Relaxed crystal structures

GeO2 (P42/mnm), relaxed in LDA:
{"group": "P4_2/mnm", "cell": {"a": 4.379, "c": 2.865}, "sites": [["Ge", "2a", 0, 0, 0], ["O", "4f", 0.3058, 0.3058, 0]]}
